Relaxed structures from a DFT study of B on Ge's site at the 30° Shockley partial in Ge (Fd-3m)

They can include metastable forms and reference structures, such as a clean host or a free molecule. Learned potentials proposed many of the starting structures, and made any amorphous part.

The defect in the perfect supercell (BGe575, charge -1), relaxed in r2SCAN:
576
Lattice="20.8635 -19.6703 0 20.8635 19.6703 0 0 0 16.0607" pbc="T T T"
Ge 20.863 -17.214 -0.001
Ge 23.182 -16.39 -0.001
Ge 16.228 -13.94 -0.001
Ge 23.187 -13.931 -0.001
Ge 18.545 -13.117 0
Ge 25.506 -13.108 -0.001
Ge 11.591 -10.659 0
Ge 18.548 -10.657 0
Ge 13.909 -9.837 0
Ge 20.867 -9.835 0
Ge 13.91 -7.378 0
Ge 20.871 -7.375 0
Ge 9.27 -6.558 0.001
Ge 16.229 -6.556 0
Ge 23.192 -6.557 -0.001
Ge 9.272 -4.099 0
Ge 16.228 -4.097 0
Ge 23.188 -4.098 -0.001
Ge 30.154 -4.111 0.002
Ge 4.633 -3.279 0
Ge 11.59 -3.277 0
Ge 18.546 -3.276 0
Ge 4.636 -0.819 0
Ge 11.591 -0.818 0
Ge 18.545 -0.816 0
Ge 25.504 -0.822 0
Ge 6.953 0.003 0
Ge 13.908 0.004 0
Ge 20.864 0.002 0
Ge 6.956 2.462 0
Ge 13.908 2.463 0
Ge 20.862 2.461 0
Ge 27.82 2.453 0
Ge 9.273 3.286 -0.001
Ge 16.224 3.287 0.001
Ge 23.181 3.279 0
Ge 30.14 3.269 -0.001
Ge 37.088 3.27 -0.001
Ge 9.278 5.745 -0.001
Ge 16.221 5.747 -0.001
Ge 23.179 5.738 0
Ge 30.137 5.729 0
Ge 11.592 6.57 -0.001
Ge 18.54 6.564 0
Ge 25.498 6.556 0
Ge 32.455 6.552 0
Ge 25.497 9.015 0
Ge 20.855 9.837 0
Ge 27.816 9.832 0
Ge 20.852 12.296 -0.001
Ge 27.815 12.292 0.001
Ge 23.172 13.113 0.001
Ge 23.178 15.572 0
Ge 18.533 16.387 -0.002
Ge 20.858 19.668 -0.001
Ge 33.627 -6.567 1.927
Ge 19.704 -16.394 2.007
Ge 19.707 -13.935 2.007
Ge 26.663 -13.93 2.007
Ge 15.069 -13.118 2.007
Ge 22.026 -13.112 2.007
Ge 15.07 -10.659 2.007
Ge 22.03 -10.653 2.006
Ge 28.987 -10.648 2.005
Ge 10.431 -9.838 2.008
Ge 17.388 -9.836 2.007
Ge 24.349 -9.833 2.005
Ge 10.431 -7.378 2.009
Ge 17.39 -7.377 2.007
Ge 24.366 -7.374 1.999
Ge 31.304 -7.363 1.997
Ge 12.75 -6.557 2.008
Ge 19.709 -6.555 2.007
Ge 26.693 -6.559 1.99
Ge 5.793 -4.099 2.008
Ge 12.75 -4.098 2.008
Ge 19.707 -4.096 2.008
Ge 26.669 -4.1 2.005
Ge 33.604 -4.112 1.997
Ge 8.111 -3.278 2.008
Ge 15.068 -3.277 2.008
Ge 22.026 -3.278 2.007
Ge 28.987 -3.285 2.002
Ge 35.924 -3.29 1.997
Ge 1.155 -0.822 2.006
Ge 8.113 -0.818 2.007
Ge 15.068 -0.817 2.008
Ge 22.024 -0.819 2.008
Ge 28.983 -0.828 2.005
Ge 35.929 -0.832 2.004
Ge 3.473 0 2.007
Ge 10.431 0.004 2.007
Ge 17.386 0.005 2.009
Ge 24.343 -0.001 2.007
Ge 31.309 -0.032 1.99
Ge 38.245 -0.006 2.006
Ge 31.302 2.434 2
Ge 3.478 2.459 2.007
Ge 10.432 2.464 2.007
Ge 17.383 2.465 2.008
Ge 24.341 2.458 2.008
Ge 38.249 2.453 2.007
Ge 5.795 3.281 2.007
Ge 12.75 3.287 2.007
Ge 19.703 3.283 2.008
Ge 26.66 3.275 2.007
Ge 33.615 3.269 2.005
Ge 12.748 5.746 2.004
Ge 19.699 5.742 2.007
Ge 26.658 5.734 2.008
Ge 33.614 5.729 2.007
Ge 8.117 6.564 2.006
Ge 15.056 6.592 1.994
Ge 22.019 6.559 2.008
Ge 28.978 6.552 2.007
Ge 22.016 9.018 2.007
Ge 28.976 9.011 2.008
Ge 15.044 9.061 1.976
Ge 10.44 9.847 1.998
Ge 17.373 9.845 2.002
Ge 24.336 9.835 2.008
Ge 17.335 12.301 1.976
Ge 24.334 12.294 2.008
Ge 19.667 13.112 1.994
Ge 26.654 13.112 2.009
Ge 19.695 15.57 2.004
Ge 22.015 16.389 2.007
Ge 20.863 -17.213 4.015
Ge 23.181 -16.392 4.015
Ge 16.229 -13.937 4.015
Ge 23.184 -13.933 4.015
Ge 18.547 -13.114 4.015
Ge 25.502 -13.111 4.015
Ge 11.592 -10.659 4.015
Ge 18.55 -10.655 4.015
Ge 25.507 -10.652 4.014
Ge 13.91 -9.837 4.015
Ge 20.869 -9.834 4.014
Ge 27.825 -9.833 4.013
Ge 13.912 -7.378 4.016
Ge 20.875 -7.375 4.012
Ge 27.829 -7.374 4.013
Ge 9.269 -6.558 4.016
Ge 16.231 -6.557 4.016
Ge 23.198 -6.557 4.009
Ge 30.147 -6.559 4.01
Ge 9.271 -4.098 4.016
Ge 16.229 -4.097 4.016
Ge 23.188 -4.098 4.014
Ge 30.14 -4.101 4.014
Ge 37.082 -4.1 4.01
Ge 4.631 -3.28 4.015
Ge 11.59 -3.277 4.015
Ge 18.547 -3.275 4.016
Ge 25.507 -3.281 4.013
Ge 32.46 -3.287 4.01
Ge 4.634 -0.82 4.015
Ge 11.59 -0.817 4.015
Ge 18.545 -0.814 4.017
Ge 25.505 -0.822 4.014
Ge 32.456 -0.831 4.013
Ge 39.406 -0.823 4.014
Ge 6.952 0.001 4.015
Ge 13.908 0.005 4.015
Ge 20.864 0.003 4.016
Ge 27.824 -0.004 4.013
Ge 34.773 -0.007 4.013
Ge 6.955 2.46 4.015
Ge 13.907 2.465 4.015
Ge 20.862 2.462 4.016
Ge 27.82 2.454 4.014
Ge 34.773 2.451 4.014
Ge 9.272 3.283 4.015
Ge 16.221 3.296 4.011
Ge 23.181 3.279 4.016
Ge 30.142 3.264 4.009
Ge 37.091 3.275 4.015
Ge 9.274 5.741 4.014
Ge 23.178 5.738 4.016
Ge 30.139 5.725 4.012
Ge 16.215 5.76 4.005
Ge 11.591 6.565 4.014
Ge 18.538 6.565 4.013
Ge 25.498 6.556 4.016
Ge 32.456 6.551 4.014
Ge 11.59 9.024 4.01
Ge 18.533 9.024 4.011
Ge 25.496 9.015 4.016
Ge 13.907 9.847 4.009
Ge 20.853 9.838 4.013
Ge 27.816 9.831 4.016
Ge 13.896 12.303 3.98
Ge 20.838 12.297 4.005
Ge 27.813 12.291 4.017
Ge 16.216 13.112 4.009
Ge 23.163 13.113 4.011
Ge 23.175 15.571 4.015
Ge 18.537 16.389 4.014
Ge 20.86 19.669 4.015
Ge 19.704 -16.393 6.023
Ge 19.707 -13.934 6.023
Ge 26.661 -13.931 6.023
Ge 15.07 -13.116 6.023
Ge 22.025 -13.113 6.023
Ge 15.071 -10.657 6.023
Ge 22.028 -10.654 6.023
Ge 28.981 -10.651 6.023
Ge 10.432 -9.839 6.023
Ge 17.39 -9.836 6.023
Ge 24.347 -9.834 6.023
Ge 10.431 -7.379 6.023
Ge 17.394 -7.376 6.023
Ge 24.349 -7.375 6.023
Ge 31.299 -7.373 6.023
Ge 12.75 -6.557 6.023
Ge 19.715 -6.556 6.023
Ge 26.668 -6.558 6.023
Ge 33.617 -6.56 6.023
Ge 5.791 -4.099 6.023
Ge 12.75 -4.097 6.023
Ge 19.708 -4.097 6.023
Ge 26.664 -4.099 6.023
Ge 33.611 -4.103 6.023
Ge 8.11 -3.279 6.023
Ge 15.069 -3.276 6.023
Ge 22.027 -3.279 6.023
Ge 28.983 -3.282 6.023
Ge 35.93 -3.284 6.023
Ge 1.156 -0.821 6.023
Ge 8.112 -0.819 6.023
Ge 15.068 -0.816 6.023
Ge 22.026 -0.819 6.023
Ge 28.98 -0.824 6.023
Ge 35.93 -0.825 6.023
Ge 3.474 0 6.023
Ge 10.43 0.003 6.023
Ge 17.384 0.012 6.023
Ge 24.345 -0.002 6.023
Ge 31.3 -0.008 6.023
Ge 38.247 -0.004 6.023
Ge 3.477 2.459 6.023
Ge 10.431 2.462 6.023
Ge 17.379 2.475 6.023
Ge 24.342 2.457 6.023
Ge 31.298 2.45 6.023
Ge 38.25 2.455 6.023
Ge 5.795 3.28 6.023
Ge 12.748 3.285 6.023
Ge 19.701 3.285 6.023
Ge 26.662 3.275 6.023
Ge 33.615 3.272 6.023
Ge 12.747 5.745 6.023
Ge 19.696 5.744 6.023
Ge 26.659 5.734 6.023
Ge 33.615 5.731 6.023
Ge 28.98 6.546 6.023
Ge 8.115 6.561 6.023
Ge 15.063 6.57 6.023
Ge 22.017 6.561 6.023
Ge 15.06 9.028 6.023
Ge 22.013 9.02 6.023
Ge 28.977 9.008 6.023
Ge 10.436 9.839 6.023
Ge 17.379 9.84 6.023
Ge 24.333 9.835 6.023
Ge 17.371 12.297 6.023
Ge 24.323 12.294 6.023
Ge 19.691 13.113 6.023
Ge 26.647 13.112 6.023
Ge 19.696 15.572 6.023
Ge 22.015 16.39 6.023
Ge 20.863 -17.213 8.031
Ge 23.181 -16.392 8.031
Ge 16.229 -13.937 8.031
Ge 23.184 -13.933 8.031
Ge 18.547 -13.114 8.031
Ge 25.502 -13.111 8.031
Ge 11.592 -10.659 8.031
Ge 18.55 -10.655 8.031
Ge 25.506 -10.652 8.031
Ge 13.91 -9.837 8.03
Ge 20.869 -9.834 8.031
Ge 27.825 -9.833 8.033
Ge 13.912 -7.378 8.03
Ge 20.875 -7.375 8.034
Ge 27.829 -7.374 8.033
Ge 9.269 -6.558 8.03
Ge 16.231 -6.557 8.03
Ge 23.197 -6.557 8.037
Ge 30.147 -6.559 8.036
Ge 9.271 -4.098 8.03
Ge 16.229 -4.097 8.03
Ge 23.188 -4.098 8.031
Ge 30.14 -4.1 8.032
Ge 37.082 -4.1 8.036
Ge 4.631 -3.28 8.031
Ge 11.59 -3.277 8.03
Ge 18.547 -3.275 8.029
Ge 25.506 -3.281 8.033
Ge 32.46 -3.287 8.036
Ge 4.634 -0.82 8.031
Ge 11.59 -0.817 8.031
Ge 18.545 -0.814 8.029
Ge 25.505 -0.822 8.032
Ge 32.456 -0.831 8.033
Ge 39.406 -0.823 8.032
Ge 6.952 0.001 8.031
Ge 13.908 0.005 8.031
Ge 20.865 0.002 8.03
Ge 27.824 -0.004 8.033
Ge 34.773 -0.007 8.033
Ge 6.955 2.46 8.031
Ge 13.907 2.465 8.031
Ge 20.862 2.462 8.03
Ge 27.82 2.454 8.031
Ge 34.773 2.451 8.031
Ge 9.272 3.283 8.031
Ge 16.221 3.296 8.035
Ge 23.181 3.279 8.03
Ge 30.142 3.264 8.037
Ge 37.091 3.275 8.031
Ge 9.274 5.742 8.032
Ge 23.178 5.738 8.03
Ge 30.139 5.725 8.033
Ge 16.215 5.759 8.041
Ge 11.591 6.565 8.032
Ge 18.538 6.565 8.033
Ge 25.498 6.556 8.03
Ge 32.456 6.551 8.031
Ge 11.589 9.024 8.036
Ge 18.533 9.024 8.036
Ge 25.496 9.015 8.03
Ge 13.907 9.847 8.037
Ge 20.853 9.838 8.033
Ge 27.816 9.831 8.03
Ge 20.838 12.297 8.041
Ge 27.813 12.291 8.029
Ge 16.216 13.112 8.037
Ge 23.163 13.113 8.035
Ge 23.175 15.571 8.031
Ge 18.537 16.389 8.032
Ge 20.86 19.668 8.031
Ge 13.896 12.303 8.066
Ge 19.703 -16.394 10.039
Ge 19.707 -13.935 10.039
Ge 26.663 -13.93 10.039
Ge 15.068 -13.118 10.039
Ge 22.026 -13.112 10.039
Ge 15.07 -10.658 10.038
Ge 22.03 -10.653 10.039
Ge 28.987 -10.648 10.041
Ge 10.431 -9.838 10.038
Ge 17.388 -9.836 10.038
Ge 24.349 -9.833 10.041
Ge 10.431 -7.378 10.037
Ge 17.39 -7.377 10.038
Ge 24.366 -7.374 10.046
Ge 31.304 -7.363 10.049
Ge 12.75 -6.557 10.037
Ge 19.709 -6.555 10.038
Ge 5.793 -4.099 10.038
Ge 12.75 -4.098 10.038
Ge 19.707 -4.096 10.038
Ge 26.669 -4.1 10.04
Ge 33.604 -4.111 10.049
Ge 8.111 -3.278 10.038
Ge 15.068 -3.277 10.038
Ge 22.026 -3.278 10.039
Ge 28.987 -3.285 10.044
Ge 35.924 -3.29 10.049
Ge 1.155 -0.822 10.04
Ge 8.113 -0.818 10.039
Ge 15.068 -0.817 10.038
Ge 22.024 -0.819 10.038
Ge 28.983 -0.828 10.04
Ge 35.929 -0.832 10.041
Ge 3.473 -0.001 10.039
Ge 10.431 0.004 10.039
Ge 17.386 0.005 10.037
Ge 24.343 -0.001 10.038
Ge 38.245 -0.006 10.04
Ge 31.302 2.434 10.046
Ge 3.478 2.459 10.039
Ge 10.432 2.464 10.039
Ge 17.383 2.465 10.038
Ge 24.341 2.458 10.038
Ge 38.249 2.453 10.039
Ge 5.795 3.281 10.039
Ge 12.75 3.287 10.039
Ge 19.703 3.283 10.038
Ge 26.66 3.275 10.039
Ge 33.614 3.269 10.041
Ge 12.748 5.747 10.042
Ge 19.7 5.742 10.039
Ge 26.658 5.734 10.038
Ge 33.614 5.729 10.039
Ge 8.117 6.564 10.04
Ge 22.019 6.559 10.038
Ge 28.978 6.552 10.038
Ge 22.016 9.018 10.039
Ge 28.976 9.011 10.038
Ge 10.44 9.847 10.049
Ge 17.373 9.845 10.044
Ge 24.336 9.835 10.038
Ge 24.334 12.294 10.038
Ge 26.654 13.112 10.037
Ge 19.695 15.57 10.042
Ge 22.014 16.389 10.039
Ge 26.693 -6.558 10.056
Ge 33.627 -6.566 10.119
Ge 31.309 -0.032 10.056
Ge 15.057 6.592 10.052
Ge 15.044 9.061 10.07
Ge 17.335 12.301 10.071
Ge 19.667 13.112 10.052
Ge 20.863 -17.214 12.047
Ge 23.181 -16.39 12.047
Ge 16.228 -13.94 12.046
Ge 23.187 -13.931 12.047
Ge 18.545 -13.117 12.046
Ge 25.505 -13.108 12.047
Ge 11.591 -10.659 12.046
Ge 18.548 -10.657 12.046
Ge 25.512 -10.649 12.048
Ge 13.909 -9.837 12.046
Ge 20.866 -9.835 12.046
Ge 13.91 -7.378 12.045
Ge 20.871 -7.375 12.046
Ge 9.27 -6.558 12.045
Ge 16.229 -6.556 12.045
Ge 23.191 -6.557 12.047
Ge 9.272 -4.099 12.046
Ge 16.228 -4.097 12.046
Ge 23.188 -4.098 12.046
Ge 30.153 -4.111 12.044
Ge 4.633 -3.279 12.046
Ge 11.59 -3.277 12.046
Ge 18.546 -3.276 12.046
Ge 25.507 -3.281 12.047
Ge 4.636 -0.819 12.046
Ge 11.591 -0.818 12.046
Ge 18.545 -0.816 12.045
Ge 25.503 -0.822 12.046
Ge 39.403 -0.827 12.048
Ge 6.953 0.003 12.046
Ge 13.908 0.004 12.046
Ge 20.864 0.002 12.046
Ge 27.823 -0.006 12.047
Ge 34.772 2.444 12.048
Ge 6.956 2.462 12.046
Ge 13.908 2.463 12.046
Ge 20.862 2.461 12.046
Ge 27.82 2.453 12.046
Ge 9.273 3.286 12.047
Ge 16.224 3.287 12.045
Ge 23.181 3.279 12.046
Ge 30.14 3.269 12.047
Ge 37.088 3.27 12.047
Ge 9.277 5.745 12.048
Ge 16.221 5.747 12.047
Ge 23.179 5.738 12.046
Ge 30.137 5.729 12.046
Ge 11.592 6.57 12.048
Ge 18.54 6.564 12.047
Ge 25.498 6.556 12.046
Ge 32.455 6.552 12.046
Ge 25.497 9.015 12.046
Ge 20.855 9.837 12.047
Ge 27.816 9.832 12.046
Ge 20.852 12.296 12.047
Ge 27.815 12.292 12.045
Ge 23.173 13.113 12.045
Ge 23.178 15.572 12.046
Ge 18.533 16.387 12.048
Ge 20.858 19.668 12.047
Ge 27.831 -9.827 12.051
Ge 27.875 -7.37 12.067
Ge 30.212 -6.565 12.101
Ge 37.082 -4.11 12.06
Ge 32.487 -3.348 12.101
Ge 32.468 -0.876 12.067
Ge 34.77 -0.016 12.051
Ge 11.599 9.028 12.06
Ge 18.534 9.023 12.05
Ge 13.888 9.92 12.08
Ge 16.14 13.105 12.081
Ge 13.763 12.397 12.293
Ge 19.696 -16.403 14.053
Ge 19.703 -13.941 14.053
Ge 26.676 -13.915 14.053
Ge 15.068 -13.117 14.053
Ge 22.022 -13.116 14.053
Ge 15.07 -10.658 14.053
Ge 22.027 -10.656 14.053
Ge 29.02 -10.612 14.053
Ge 10.431 -9.838 14.053
Ge 17.388 -9.836 14.053
Ge 24.346 -9.834 14.053
Ge 31.337 -9.751 14.054
Ge 10.431 -7.378 14.053
Ge 17.39 -7.377 14.053
Ge 24.355 -7.376 14.053
Ge 31.585 -7.274 14.054
Ge 12.75 -6.557 14.053
Ge 19.709 -6.556 14.053
Ge 26.676 -6.559 14.053
B 33.612 -6.556 14.054
Ge 33.613 -4.406 14.054
Ge 5.793 -4.099 14.053
Ge 12.75 -4.098 14.053
Ge 19.707 -4.096 14.053
Ge 26.671 -4.1 14.053
Ge 8.111 -3.278 14.053
Ge 15.068 -3.276 14.053
Ge 22.026 -3.278 14.053
Ge 28.993 -3.29 14.054
Ge 35.866 -3.347 14.053
Ge 35.906 -0.875 14.053
Ge 1.159 -0.819 14.053
Ge 8.113 -0.819 14.053
Ge 15.068 -0.817 14.053
Ge 22.024 -0.819 14.053
Ge 28.983 -0.831 14.053
Ge 3.477 0.004 14.053
Ge 10.431 0.003 14.053
Ge 17.385 0.006 14.053
Ge 24.343 -0.001 14.053
Ge 31.303 -0.017 14.053
Ge 38.226 -0.029 14.054
Ge 31.299 2.444 14.053
Ge 38.24 2.436 14.053
Ge 3.483 2.465 14.053
Ge 10.432 2.462 14.053
Ge 17.383 2.465 14.053
Ge 24.341 2.458 14.053
Ge 5.802 3.292 14.053
Ge 12.749 3.285 14.053
Ge 19.703 3.283 14.053
Ge 26.66 3.275 14.053
Ge 33.614 3.271 14.053
Ge 12.749 5.743 14.054
Ge 19.7 5.741 14.053
Ge 26.658 5.734 14.053
Ge 33.614 5.73 14.053
Ge 8.133 6.589 14.054
Ge 15.065 6.571 14.053
Ge 22.019 6.559 14.053
Ge 28.978 6.551 14.053
Ge 15.05 9.028 14.054
Ge 22.017 9.018 14.054
Ge 28.976 9.011 14.053
Ge 17.37 9.847 14.054
Ge 24.336 9.835 14.053
Ge 17.368 12.307 14.054
Ge 24.334 12.294 14.053
Ge 19.691 13.113 14.053
Ge 26.654 13.112 14.053
Ge 19.7 15.572 14.054
Ge 22.018 16.392 14.054
Ge 13.763 12.396 15.814
Ge 27.874 -7.37 16.04
Ge 30.212 -6.566 16.006
Ge 37.082 -4.11 16.047
Ge 32.488 -3.347 16.006
Ge 32.467 -0.876 16.04
Ge 11.599 9.028 16.047
Ge 13.888 9.919 16.027
Ge 16.14 13.105 16.027
Ge 25.512 -10.649 16.059
Ge 27.832 -9.827 16.056
Ge 25.507 -3.281 16.059
Ge 39.404 -0.827 16.059
Ge 27.823 -0.006 16.059
Ge 34.77 -0.016 16.055
Ge 34.772 2.444 16.058
Ge 18.535 9.023 16.057
